Relaxed point defects in KGaS2 (C2/c)

Each is one defect in a periodic cell, named by the atoms that it adds and removes. Nearby atoms may have rearranged, and its site needn't be the most stable one. Unless it was free, the lattice is the bulk crystal's, which may come from another functional.

S in place of one K atom (Ga16K15S33, charge +1), loosely relaxed in r2SCAN:
64
Lattice="0 -10.4571 0 -10.4573 0 -0.0019 2.6222 0 -14.6008" pbc="T T T"
S 1.97 -8.492 -13.618
S -5.875 -5.891 -13.562
S -3.261 -3.265 -13.616
S -0.657 -0.647 -13.57
K -0.675 -5.839 -12.957
K 1.921 -3.248 -12.974
K -3.293 -8.475 -12.934
K -5.896 -0.638 -12.928
Ga 0.66 -9.77 -12.227
Ga -7.214 -7.195 -12.217
Ga -4.561 -4.545 -12.225
Ga -1.988 -1.956 -12.224
S -5.848 -8.489 -10.964
S -0.72 -8.463 -10.996
S -3.283 -5.909 -10.951
S 1.937 -5.805 -10.996
S -5.939 -3.254 -10.981
S -0.627 -3.242 -10.95
S 1.952 -0.684 -10.974
S -3.283 -0.594 -10.968
Ga -7.233 -9.764 -9.68
Ga 0.657 -7.183 -9.713
Ga -2.009 -4.523 -9.686
Ga -4.597 -1.943 -9.692
K -3.28 -8.531 -8.974
K -5.913 -5.912 -8.975
K -8.463 -3.252 -8.977
K -0.62 -0.616 -8.974
S -0.679 -5.848 -8.377
S -5.913 -0.633 -8.372
S -8.53 -8.464 -8.336
S -3.303 -3.237 -8.298
S -1.791 -9.673 -6.275
S -4.522 -7.288 -6.329
S -7.305 -4.736 -6.271
S 0.773 -1.978 -6.323
K 0.546 -7.078 -5.893
K -4.791 -1.78 -5.765
K -2.025 -4.549 -5.728
Ga -5.833 -5.971 -5.097
Ga -0.577 -0.699 -5.093
Ga -3.224 -8.513 -4.891
Ga -8.485 -3.305 -4.894
S -7.874 -9.132 -4.755
S -4.721 -4.658 -3.658
S -1.896 -1.831 -3.675
S -4.432 -9.931 -3.6
S -9.529 -9.78 -3.64
S -7.217 -7.477 -3.648
S -1.884 -7.201 -3.616
S 0.651 -4.647 -3.63
S -7.072 -2.12 -3.576
Ga -3.304 -5.929 -2.401
Ga -0.625 -3.236 -2.406
Ga -5.691 -8.672 -2.266
Ga -8.331 -0.844 -2.26
K -4.438 -2.093 -1.576
K -1.998 -9.78 -1.499
K -9.945 -7.035 -1.488
K -7.228 -4.572 -1.497
S -2.052 -4.493 -1.11
S -7.067 -9.925 -0.972
S -4.635 -7.15 -0.98
S -9.863 -1.902 -0.988

S in place of one K atom (Ga16K15S33, charge +3), loosely relaxed in r2SCAN:
64
Lattice="0 -10.4571 0 -10.4573 0 -0.0019 2.6222 0 -14.6008" pbc="T T T"
S -4.015 -7.398 -13.746
S 2.016 -8.536 -13.621
S -3.069 -3.37 -13.593
S -5.589 -6.076 -13.505
S -0.501 -0.753 -13.543
K -0.636 -6.056 -13.06
K 1.833 -3.069 -12.984
K -5.727 -0.563 -12.998
Ga 0.713 -9.817 -12.2
Ga -1.843 -1.992 -12.18
Ga -7.226 -7.405 -12.106
Ga -4.328 -4.438 -12.081
S -8.421 -5.831 -11.067
S -5.899 -3.238 -11.076
S -5.713 -8.56 -10.961
S -3.196 -0.645 -10.971
S -0.639 -8.497 -10.946
S -3.177 -6.001 -10.943
S -0.512 -3.303 -10.898
S -8.408 -0.674 -10.917
Ga 0.764 -7.213 -9.712
Ga -1.869 -4.606 -9.668
Ga -4.504 -1.989 -9.711
Ga -7.105 -9.796 -9.633
K -3.224 -8.555 -8.921
K -5.883 -5.917 -8.885
K -8.397 -3.266 -8.899
K -0.579 -0.62 -8.899
S -0.541 -5.907 -8.357
S -3.349 -3.444 -8.368
S -8.324 -8.39 -8.313
S -5.804 -0.703 -8.34
S 0.618 -1.991 -6.323
S -2.053 -9.848 -6.23
S -4.467 -7.106 -6.232
S -7.074 -4.511 -6.243
K -7.212 -9.879 -5.763
K 0.52 -7.318 -5.757
K -1.776 -4.457 -5.847
K -4.573 -2.015 -5.7
Ga -8.504 -3.258 -4.963
Ga -3.301 -8.493 -4.882
Ga -5.851 -5.896 -4.917
Ga -0.688 -0.711 -4.945
S 0.606 -9.774 -3.701
S -7.318 -7.178 -3.719
S -9.791 -4.646 -3.705
S -2.044 -2.021 -3.655
S -7.142 -1.93 -3.712
S -1.895 -7.304 -3.503
S -4.534 -9.757 -3.443
S -4.709 -4.597 -3.385
Ga -2.937 -5.61 -2.62
Ga -6.127 -8.577 -2.452
Ga -8.576 -0.7 -2.463
Ga -0.582 -3.243 -2.435
K -9.794 -7.208 -1.64
K -7.469 -4.208 -1.56
K -4.618 -1.86 -1.551
K -1.771 -10.043 -1.549
S -7.271 -9.905 -1.072
S -1.809 -4.606 -1.011
S -9.809 -1.967 -1.017
S -5.667 -6.759 -0.777

S in place of one K atom (Ga16K15S33, charge -1), loosely relaxed in r2SCAN:
64
Lattice="0 -10.4571 0 -10.4573 0 -0.0019 2.6222 0 -14.6008" pbc="T T T"
S 1.969 -8.429 -13.577
S -3.315 -3.119 -13.53
S -0.483 -0.772 -13.51
S -6.121 -5.588 -13.435
K -0.876 -6.037 -12.959
K 1.944 -3.251 -12.936
K -5.612 -0.476 -12.946
Ga 0.718 -9.775 -12.197
Ga -4.559 -4.48 -12.161
Ga -1.935 -1.931 -12.152
Ga -7.235 -7.128 -12.15
S -0.678 -8.525 -10.924
S -5.82 -8.409 -10.93
S -3.308 -5.868 -10.887
S 1.898 -5.811 -10.859
S -0.604 -3.292 -10.898
S -5.897 -3.171 -10.852
S -8.402 -0.655 -10.931
S -3.176 -0.547 -10.86
Ga -7.144 -9.724 -9.655
Ga 0.639 -7.227 -9.631
Ga -1.992 -4.551 -9.622
Ga -4.487 -1.908 -9.624
K -3.234 -8.454 -9.004
K -5.884 -5.864 -8.916
K -8.47 -3.246 -8.926
K -0.588 -0.641 -8.922
S -8.486 -8.495 -8.252
S -0.704 -5.928 -8.282
S -5.792 -0.551 -8.29
S -3.217 -3.212 -8.219
S -1.867 -9.769 -6.297
S -4.427 -7.113 -6.3
S -7.215 -4.649 -6.274
S 0.628 -2.046 -6.314
K -7.268 -9.939 -5.738
K 0.6 -7.265 -5.668
K -2 -4.659 -5.665
K -4.641 -2.077 -5.708
Ga -0.648 -0.716 -4.952
Ga -3.222 -8.511 -4.942
Ga -5.851 -5.944 -4.946
Ga -8.557 -3.355 -4.932
S -4.525 -9.982 -3.807
S -7.199 -7.317 -3.763
S 0.646 -9.824 -3.661
S -7.159 -2.051 -3.72
S -2.018 -2.01 -3.686
S 0.623 -4.718 -3.63
S -4.665 -4.577 -3.575
S -1.903 -7.289 -3.537
Ga -5.876 -8.687 -2.548
Ga -3.283 -5.908 -2.393
Ga -0.671 -3.31 -2.385
Ga -8.518 -0.77 -2.438
K -1.837 -9.926 -1.549
K -7.391 -4.356 -1.524
K -4.556 -1.977 -1.546
K -9.265 -7.429 -1.369
S -7.123 -9.981 -1.156
S -4.466 -7.505 -1.118
S -2.067 -4.536 -1.028
S -9.823 -2.007 -1.017
S -6.084 -6.735 -0.05

S in place of one K atom (Ga16K15S33, charge -3), loosely relaxed in r2SCAN:
64
Lattice="0 -10.4571 0 -10.4573 0 -0.0019 2.6222 0 -14.6008" pbc="T T T"
S -2.117 -9.722 -14.435
S 1.952 -8.501 -13.562
S -5.988 -5.773 -13.529
S -3.206 -3.265 -13.533
S -0.012 -1.308 -13.302
K -5.017 -0.313 -13.172
K -0.835 -6.545 -13.099
K 2.183 -3.45 -12.981
Ga 0.802 -9.948 -12.185
Ga -7.19 -7.22 -12.194
Ga -4.521 -4.58 -12.204
Ga -1.79 -2.114 -12.124
S -3.277 -5.997 -10.959
S -0.613 -8.7 -10.889
S -5.772 -8.451 -10.932
S 1.933 -5.905 -10.877
S -5.843 -3.224 -10.932
S -8.288 -0.712 -10.843
S -3.03 -0.712 -10.804
S -0.574 -3.454 -10.739
Ga -7.076 -9.75 -9.624
Ga 0.673 -7.328 -9.637
Ga -2.027 -4.699 -9.591
Ga -4.458 -1.998 -9.623
K -3.25 -8.511 -8.998
K -8.429 -3.221 -8.956
K -5.865 -5.831 -8.91
K -0.525 -0.623 -8.875
S -0.784 -6.145 -8.283
S -5.712 -0.577 -8.291
S -8.422 -8.508 -8.216
S -3.374 -3.441 -8.204
S -7.231 -4.357 -6.352
S 0.45 -2.029 -6.351
S -2.273 -9.859 -6.295
S -4.655 -7.15 -6.334
K 0.691 -7.028 -5.664
K -1.969 -4.568 -5.675
K -4.627 -1.797 -5.642
K -7.091 -9.547 -5.526
Ga -6.014 -5.816 -4.966
Ga -8.575 -3.145 -4.953
Ga -0.837 -0.649 -5.026
Ga -3.466 -8.444 -4.861
S 0.441 -9.693 -3.872
S -4.608 -4.35 -3.89
S -7.358 -7.014 -3.761
S 0.602 -4.506 -3.652
S -2.114 -1.926 -3.66
S -7.271 -1.792 -3.671
S -2.066 -7.141 -3.626
S -4.687 -9.743 -3.485
Ga -3.448 -5.714 -2.483
Ga -8.715 -0.482 -2.475
Ga -0.708 -3.157 -2.378
K -9.933 -7.029 -1.683
K -7.259 -4.482 -1.708
Ga -5.614 -8.722 -1.572
K -2.012 -9.881 -1.491
K -4.464 -1.965 -1.459
S -7.853 -9.295 -1.244
S -4.996 -6.542 -1.118
S -2.02 -4.517 -1.092
S -9.911 -1.815 -1.032

S in place of one K atom (Ga16K15S33, charge +2, atomic moments summing to 0.7 μB), loosely relaxed in r2SCAN:
64
Lattice="0 -10.4571 0 -10.4573 0 -0.0019 2.6222 0 -14.6008" pbc="T T T"
S -3.978 -7.44 -13.696
S 2.026 -8.546 -13.625
S -3.09 -3.35 -13.594
S -5.559 -6.086 -13.505
S -0.508 -0.752 -13.544
K -0.668 -6.026 -13.021
K 1.83 -3.065 -12.973
K -5.698 -0.557 -12.975
Ga 0.707 -9.812 -12.201
Ga -1.872 -1.977 -12.18
Ga -7.214 -7.398 -12.121
Ga -4.337 -4.453 -12.09
S -8.41 -5.825 -11.078
S -5.891 -3.248 -11.056
S -0.639 -8.488 -10.955
S -5.723 -8.546 -10.94
S -3.187 -5.968 -10.897
S -0.535 -3.288 -10.895
S -8.421 -0.674 -10.917
S -3.194 -0.629 -10.946
Ga 0.761 -7.201 -9.735
Ga -4.507 -1.981 -9.707
Ga -7.12 -9.797 -9.64
Ga -1.878 -4.582 -9.639
K -3.208 -8.547 -8.946
K -5.879 -5.905 -8.904
K -8.41 -3.27 -8.922
K -0.59 -0.614 -8.921
S -0.514 -5.884 -8.354
S -8.348 -8.393 -8.319
S -3.33 -3.39 -8.333
S -5.826 -0.703 -8.334
S -7.072 -4.505 -6.266
S 0.609 -2.007 -6.336
S -2.066 -9.859 -6.224
S -4.44 -7.087 -6.246
K -7.207 -9.867 -5.752
K 0.529 -7.322 -5.76
K -1.778 -4.462 -5.849
K -4.578 -2.004 -5.693
Ga -8.502 -3.267 -4.975
Ga -0.693 -0.729 -4.951
Ga -3.31 -8.489 -4.877
Ga -5.864 -5.907 -4.934
S -7.336 -7.202 -3.787
S 0.596 -9.798 -3.708
S 0.666 -4.656 -3.711
S -7.144 -1.948 -3.717
S -2.043 -2.032 -3.648
S -1.888 -7.294 -3.513
S -4.557 -9.726 -3.435
S -4.707 -4.596 -3.412
Ga -2.943 -5.604 -2.63
Ga -8.571 -0.713 -2.467
Ga -6.144 -8.517 -2.417
Ga -0.575 -3.254 -2.43
K -9.76 -7.247 -1.641
K -7.418 -4.29 -1.587
K -1.778 -10.04 -1.548
K -4.658 -1.833 -1.55
S -7.309 -9.89 -1.088
S -1.813 -4.613 -1.014
S -9.787 -1.997 -1.016
S -5.561 -6.854 -0.727

S in place of one K atom (Ga16K15S33, charge -2, atomic moments summing to 0.7 μB), relaxed in r2SCAN:
64
Lattice="0 -10.4571 0 -10.4573 0 -0.0019 2.6222 0 -14.6008" pbc="T T T"
S 1.914 -8.427 -13.543
S -6.028 -5.704 -13.5
S -3.236 -3.254 -13.536
S -0.275 -0.983 -13.418
K -5.405 -0.449 -13.07
K 2.045 -3.282 -12.955
K -0.737 -6.092 -12.924
Ga 0.751 -9.831 -12.153
Ga -7.205 -7.167 -12.173
Ga -4.55 -4.537 -12.176
Ga -1.889 -2.01 -12.149
S -0.663 -8.571 -10.899
S -5.809 -8.431 -10.916
S -3.289 -5.941 -10.926
S -5.88 -3.191 -10.905
S -8.355 -0.68 -10.886
S -3.132 -0.621 -10.85
S 1.944 -5.841 -10.844
S -0.585 -3.352 -10.837
Ga -7.127 -9.733 -9.626
Ga 0.661 -7.257 -9.622
Ga -2.007 -4.611 -9.62
Ga -4.485 -1.946 -9.624
K -3.252 -8.475 -9.002
K -5.847 -5.806 -8.904
K -8.439 -3.231 -8.908
K -0.563 -0.622 -8.897
S -0.734 -6.001 -8.28
S -5.784 -0.583 -8.284
S -8.483 -8.513 -8.22
S -3.3 -3.324 -8.218
S -4.652 -7.209 -6.356
S -2.156 -9.894 -6.345
S 0.582 -2.045 -6.32
S -7.253 -4.561 -6.247
K -1.886 -4.532 -5.685
K -4.575 -1.86 -5.663
K -7.114 -9.691 -5.584
K 0.807 -7.028 -5.626
Ga -3.364 -8.485 -4.955
Ga -0.75 -0.678 -5.028
Ga -5.909 -5.921 -4.911
Ga -8.508 -3.203 -4.882
S 0.496 -9.715 -3.841
S -4.557 -4.445 -3.832
S -1.955 -7.153 -3.749
S -2.038 -1.966 -3.681
S -4.581 -9.823 -3.609
S -7.145 -7.198 -3.564
S -9.764 -4.561 -3.57
S -7.217 -1.857 -3.584
Ga -3.308 -5.799 -2.491
Ga -0.657 -3.192 -2.357
Ga -8.712 -0.547 -2.44
Ga -5.759 -8.604 -2.008
K -9.977 -7.039 -1.597
K -7.068 -4.678 -1.572
K -4.431 -2.151 -1.574
K -2.131 -9.758 -1.524
S -7.9 -9.346 -1.17
S -1.974 -4.546 -1.082
S -4.591 -6.873 -1.025
S -9.94 -1.819 -0.997
S -5.39 -10.036 -0.173

S in place of one K atom (Ga16K15S33, charge -4, atomic moments summing to 0.6 μB), relaxed in r2SCAN:
64
Lattice="0 -10.4571 0 -10.4573 0 -0.0019 2.6222 0 -14.6008" pbc="T T T"
S -2.1 -9.738 -14.399
S 1.93 -8.487 -13.584
S -3.212 -3.242 -13.562
S -5.982 -5.756 -13.549
S 0.022 -1.376 -13.356
K -0.833 -6.536 -13.076
K -5.019 -0.319 -13.148
K 2.212 -3.479 -12.949
Ga 0.778 -9.967 -12.256
Ga -7.202 -7.215 -12.24
Ga -4.524 -4.549 -12.249
Ga -1.774 -2.121 -12.17
S -3.29 -5.967 -10.959
S -0.604 -8.703 -10.886
S -5.8 -8.45 -10.924
S 1.93 -5.921 -10.858
S -5.831 -3.21 -10.916
S -8.312 -0.703 -10.841
S -3.018 -0.725 -10.799
S -0.587 -3.453 -10.72
Ga -7.094 -9.755 -9.615
Ga 0.657 -7.329 -9.619
Ga -2.041 -4.692 -9.571
Ga -4.452 -1.986 -9.604
K -3.249 -8.514 -9.035
K -8.427 -3.225 -8.98
K -5.861 -5.835 -8.942
K -0.514 -0.626 -8.901
S -5.718 -0.566 -8.262
S -8.434 -8.515 -8.196
S -0.816 -6.145 -8.247
S -3.383 -3.437 -8.176
S -7.219 -4.354 -6.37
S 0.451 -2.032 -6.356
S -2.273 -9.861 -6.297
S -4.664 -7.154 -6.34
K 0.672 -7.038 -5.667
K -1.964 -4.56 -5.667
K -4.62 -1.795 -5.639
K -7.079 -9.537 -5.53
Ga -6.018 -5.813 -4.976
Ga -8.566 -3.149 -4.965
Ga -0.83 -0.648 -5.032
Ga -3.47 -8.442 -4.864
S 0.449 -9.694 -3.873
S -4.606 -4.357 -3.891
S -7.372 -7 -3.774
S 0.605 -4.499 -3.652
S -2.107 -1.919 -3.659
S -7.264 -1.791 -3.681
S -2.066 -7.145 -3.626
S -4.683 -9.739 -3.471
Ga -3.448 -5.721 -2.476
Ga -8.701 -0.479 -2.47
Ga -0.704 -3.153 -2.368
K -9.938 -7.021 -1.662
K -7.26 -4.476 -1.692
K -2.004 -9.899 -1.467
Ga -5.598 -8.737 -1.529
K -4.442 -1.969 -1.441
S -7.845 -9.286 -1.239
S -5.001 -6.547 -1.113
S -2.026 -4.513 -1.094
S -9.899 -1.813 -1.035

S in place of one Ga atom (Ga15K16S33, charge +3), loosely relaxed in r2SCAN:
64
Lattice="0 -10.4571 0 -10.4573 0 -0.0019 2.6222 0 -14.6008" pbc="T T T"
S 1.973 -8.491 -13.592
S -5.83 -5.932 -13.559
S -3.233 -3.278 -13.594
S -0.678 -0.62 -13.552
K -0.627 -5.848 -12.868
K 1.955 -3.252 -12.921
K -5.9 -0.653 -12.863
K -3.263 -8.502 -12.844
Ga 0.673 -9.78 -12.204
Ga -7.193 -7.202 -12.198
Ga -4.541 -4.57 -12.216
Ga -1.965 -1.97 -12.194
S -0.695 -8.478 -10.959
S -3.247 -5.936 -10.96
S -5.929 -3.278 -10.981
S -5.833 -8.503 -10.934
S -8.485 -5.821 -10.948
S -0.6 -3.254 -10.921
S 1.953 -0.702 -10.948
S -3.276 -0.618 -10.933
Ga -7.213 -9.793 -9.683
Ga 0.673 -7.192 -9.69
Ga -1.979 -4.562 -9.684
Ga -4.57 -2.001 -9.69
K -3.241 -8.493 -8.967
K -5.864 -5.864 -8.986
K -0.645 -0.636 -8.953
K -8.47 -3.258 -8.943
S -5.908 -0.694 -8.352
S -8.512 -8.498 -8.308
S -0.666 -5.892 -8.343
S -3.312 -3.317 -8.3
S -4.7 -7.328 -6.313
S -2.172 -9.971 -6.186
S -7.366 -4.799 -6.19
S 0.638 -1.987 -6.244
K -7.337 -9.968 -5.878
K 0.652 -7.14 -5.819
K -1.763 -4.386 -5.809
K -4.524 -1.933 -5.82
Ga -3.234 -8.392 -5.001
Ga -5.774 -5.855 -5.02
Ga -8.516 -3.287 -4.891
Ga -0.663 -0.681 -4.896
S 0.651 -9.688 -3.702
S -1.88 -7.227 -3.668
S -4.613 -4.496 -3.687
S -7.066 -1.971 -3.699
S -9.783 -4.64 -3.576
S -2.019 -1.941 -3.578
S -4.658 -9.699 -3.498
S -7.077 -7.286 -3.511
Ga -3.175 -5.781 -2.575
Ga -8.567 -0.73 -2.604
S -5.835 -8.451 -2.407
Ga -0.628 -3.244 -2.347
K -1.753 -9.962 -1.463
K -9.947 -7.057 -1.465
K -7.344 -4.37 -1.464
K -4.436 -2.105 -1.466
S -6.998 -9.618 -1.23
S -4.707 -7.308 -1.18
S -1.999 -4.608 -1.043
S -9.724 -1.885 -1.031

S in place of one Ga atom (Ga15K16S33, charge +1), loosely relaxed in r2SCAN:
64
Lattice="0 -10.4571 0 -10.4573 0 -0.0019 2.6222 0 -14.6008" pbc="T T T"
S 1.881 -8.423 -13.586
S -5.858 -5.939 -13.559
S -3.178 -3.362 -13.584
S -0.693 -0.64 -13.554
K -3.326 -8.562 -13.056
K 1.932 -3.287 -12.973
K -0.623 -5.859 -12.911
K -5.934 -0.696 -12.946
Ga 0.635 -9.774 -12.218
Ga -7.216 -7.209 -12.198
Ga -4.54 -4.604 -12.224
Ga -1.969 -1.997 -12.195
S -0.743 -8.489 -10.961
S -3.255 -5.981 -10.965
S -5.934 -3.296 -11.005
S 1.932 -0.709 -10.986
S -5.856 -8.519 -10.936
S -8.489 -5.836 -10.903
S -0.606 -3.265 -10.886
S -3.286 -0.636 -10.939
Ga -7.234 -9.82 -9.694
Ga 0.651 -7.229 -9.686
Ga -1.992 -4.6 -9.682
Ga -4.589 -2.013 -9.7
K -3.265 -8.507 -8.947
K -5.847 -5.855 -8.95
K -8.444 -3.237 -8.92
K -0.632 -0.609 -8.927
S -5.952 -0.729 -8.356
S -8.561 -8.571 -8.302
S -0.693 -5.943 -8.334
S -3.357 -3.359 -8.312
S -4.744 -7.364 -6.302
S 0.572 -2.044 -6.304
S -2.163 -9.947 -6.221
S -7.342 -4.778 -6.221
K 0.735 -7.134 -5.762
K -1.766 -4.387 -5.807
K -4.523 -1.872 -5.771
K -7.206 -9.831 -5.704
Ga -3.221 -8.381 -4.973
Ga -5.769 -5.837 -4.983
Ga -8.542 -3.286 -4.916
Ga -0.671 -0.695 -4.921
S -1.789 -7.117 -3.814
S -4.498 -4.408 -3.83
S 0.657 -9.776 -3.727
S -7.159 -1.962 -3.723
S -9.793 -4.668 -3.615
S -2.049 -1.948 -3.62
S -4.526 -9.581 -3.4
S -6.96 -7.144 -3.406
Ga -3.076 -5.688 -2.643
Ga -0.652 -3.266 -2.377
Ga -8.56 -0.717 -2.382
S -5.611 -8.227 -2.231
K -1.717 -9.993 -1.505
K -9.66 -7.381 -1.534
K -7.381 -4.334 -1.503
K -4.752 -1.833 -1.534
S -4.341 -6.945 -1.199
S -1.963 -4.564 -1.063
S -7.395 -10.005 -0.953
S -9.86 -2.014 -1.01

S in place of one Ga atom (Ga15K16S33, charge +2, atomic moments summing to 0.7 μB), loosely relaxed in r2SCAN:
64
Lattice="0 -10.4571 0 -10.4573 0 -0.0019 2.6222 0 -14.6008" pbc="T T T"
S 1.913 -8.445 -13.582
S -5.855 -5.936 -13.561
S -3.193 -3.337 -13.586
S -0.69 -0.647 -13.55
K -3.299 -8.533 -12.93
K -0.625 -5.851 -12.879
K 1.93 -3.281 -12.943
K -5.925 -0.673 -12.879
Ga 0.641 -9.78 -12.217
Ga -7.211 -7.2 -12.191
Ga -4.543 -4.596 -12.225
Ga -1.965 -1.998 -12.184
S -0.731 -8.486 -10.969
S -3.256 -5.969 -10.971
S -5.937 -3.288 -11.013
S 1.937 -0.712 -10.989
S -5.859 -8.512 -10.925
S -8.494 -5.834 -10.906
S -0.607 -3.268 -10.88
S -3.281 -0.637 -10.931
Ga -7.237 -9.822 -9.693
Ga 0.647 -7.221 -9.686
Ga -1.996 -4.597 -9.679
Ga -4.587 -2.019 -9.702
K -3.253 -8.502 -8.964
K -5.848 -5.842 -8.98
K -8.444 -3.23 -8.939
K -0.623 -0.61 -8.947
S -5.949 -0.735 -8.363
S -8.572 -8.573 -8.314
S -0.712 -5.95 -8.335
S -3.368 -3.37 -8.31
S -4.732 -7.354 -6.318
S 0.615 -2.007 -6.284
S -2.139 -9.954 -6.217
S -7.348 -4.765 -6.226
K -7.259 -9.89 -5.806
K 0.708 -7.12 -5.793
K -1.749 -4.367 -5.812
K -4.506 -1.89 -5.799
Ga -3.203 -8.375 -5.015
Ga -5.762 -5.82 -5.029
Ga -8.516 -3.269 -4.906
Ga -0.641 -0.677 -4.905
S -1.83 -7.15 -3.756
S -4.534 -4.446 -3.772
S -9.783 -9.725 -3.704
S -7.106 -1.954 -3.707
S -9.779 -4.639 -3.598
S -2.02 -1.934 -3.6
S -4.56 -9.615 -3.461
S -7 -7.175 -3.469
Ga -3.132 -5.74 -2.594
S -5.686 -8.297 -2.366
Ga -0.64 -3.253 -2.354
Ga -8.54 -0.708 -2.45
K -1.726 -9.982 -1.48
K -9.805 -7.214 -1.52
K -7.371 -4.336 -1.479
K -4.597 -1.964 -1.518
S -4.515 -7.115 -1.186
S -7.292 -9.951 -0.967
S -1.982 -4.588 -1.046
S -9.8 -1.956 -0.996

K in place of one S atom (Ga16K17S31, charge +1), relaxed in r2SCAN:
64
Lattice="0 -10.4571 0 -10.4573 0 -0.0019 2.6222 0 -14.6008" pbc="T T T"
S 1.93 -8.648 -13.566
S -3.585 -3.265 -13.603
K 1.351 -2.496 -13.641
S -0.939 -0.476 -13.632
S -6.417 -5.673 -13.158
K -0.784 -5.972 -13.101
K -3.285 -8.555 -13.007
K -5.885 -0.775 -12.977
Ga -2.191 -1.946 -12.367
Ga 0.554 -9.838 -12.205
Ga -4.686 -4.595 -12.069
Ga -7.548 -7.345 -11.915
S -0.698 -3.238 -11.309
K 1.98 -4.342 -11.068
S -5.823 -8.548 -11.013
S -3.279 -0.577 -10.954
S -0.69 -8.494 -10.906
S -3.255 -5.957 -10.913
S 1.947 -0.779 -10.94
S -5.816 -3.275 -10.599
Ga 1.06 -7.305 -10.032
Ga -1.808 -4.559 -9.82
Ga -7.097 -9.857 -9.7
Ga -4.353 -1.951 -9.528
K -3.27 -8.575 -8.897
K -0.654 -0.751 -8.929
K -5.892 -6.09 -8.814
S -0.024 -5.6 -8.78
S -8.398 -8.562 -8.358
S -2.9 -3.207 -8.3
K -7.96 -2.614 -8.344
S -5.659 -0.533 -8.261
S -4.55 -7.226 -6.278
S -7.242 -4.715 -6.253
S -1.987 -9.897 -6.24
S 0.45 -2.146 -6.213
K 0.652 -7.235 -5.821
K -7.109 -9.728 -5.666
K -1.894 -4.622 -5.679
K -4.411 -1.962 -5.652
Ga -3.27 -8.536 -4.911
Ga -5.863 -5.946 -4.891
Ga -8.558 -3.367 -4.913
Ga -0.689 -0.725 -4.835
S -7.142 -1.995 -3.808
S -4.577 -9.899 -3.654
S -1.904 -7.226 -3.673
S 0.655 -4.774 -3.655
S 0.637 -9.798 -3.638
S -7.255 -7.228 -3.633
S -4.584 -4.551 -3.645
S -2.014 -1.988 -3.472
Ga -8.482 -0.732 -2.46
Ga -5.889 -8.541 -2.395
Ga -3.295 -5.947 -2.409
Ga -0.587 -3.374 -2.391
K -2.09 -9.686 -1.63
K -7.271 -4.637 -1.617
K -4.77 -1.946 -1.646
K -9.812 -7.237 -1.492
S -7.177 -9.897 -1.065
S -9.581 -2.181 -1.078
S -4.6 -7.239 -1.025
S -1.905 -4.722 -1.044

K in place of one S atom (Ga16K17S31, charge +3), relaxed in r2SCAN:
64
Lattice="0 -10.4571 0 -10.4573 0 -0.0019 2.6222 0 -14.6008" pbc="T T T"
S -3.258 -3.166 -13.562
S -5.85 -5.913 -13.505
S -0.409 -0.797 -13.524
S 2.349 -8.882 -13.344
K 2.217 -3.726 -13.295
K -5.514 -0.863 -13.244
K -3.538 -8.243 -13.113
K -0.938 -5.483 -13.144
Ga 0.249 -9.278 -12.799
Ga -4.6 -4.455 -12.213
Ga -1.972 -1.876 -12.16
Ga -7.124 -7.189 -12.088
S -0.869 -8.279 -11.237
S -3.28 -5.778 -10.956
S -6.02 -3.114 -10.999
K 1.961 -0.971 -10.993
S -8.489 -5.845 -10.943
S -0.52 -3.136 -10.914
S -3.264 -0.462 -10.945
S -5.682 -8.342 -10.714
Ga 0.578 -7.183 -9.822
Ga -1.951 -4.463 -9.695
Ga -4.568 -1.871 -9.737
Ga -6.806 -9.306 -9.134
K -3.01 -8.255 -8.807
K -5.62 -5.499 -8.78
K -1.01 -0.881 -8.663
S -8.888 -8.87 -8.563
K -8.755 -3.712 -8.615
S -0.702 -5.919 -8.402
S -6.14 -0.808 -8.374
S -3.293 -3.177 -8.343
S -1.976 -9.825 -6.275
S -4.772 -7.371 -6.338
S 0.727 -1.938 -6.284
S -7.193 -4.63 -6.205
K 0.717 -7.201 -5.665
K -1.957 -4.582 -5.642
K -4.648 -2.038 -5.626
K -7.227 -9.861 -5.538
Ga -3.34 -8.552 -4.954
Ga -5.905 -5.988 -4.879
Ga -8.501 -3.273 -4.874
Ga -0.633 -0.676 -4.928
S -1.928 -7.232 -3.774
S -4.574 -9.931 -3.653
S 0.645 -9.761 -3.657
S -2.014 -1.999 -3.715
S 0.655 -4.654 -3.643
S -4.583 -4.641 -3.636
S -7.144 -2.003 -3.582
S -7.217 -7.219 -3.518
Ga -5.806 -8.552 -2.35
Ga -3.249 -6.001 -2.416
Ga -0.651 -3.266 -2.427
Ga -8.53 -0.671 -2.383
K -1.923 -9.869 -1.758
K -4.51 -2.033 -1.671
K -9.856 -7.222 -1.635
K -7.221 -4.568 -1.646
S -1.968 -4.622 -1.105
S -7.203 -9.801 -1.039
S -4.357 -7.404 -0.95
S -9.89 -1.921 -1.012
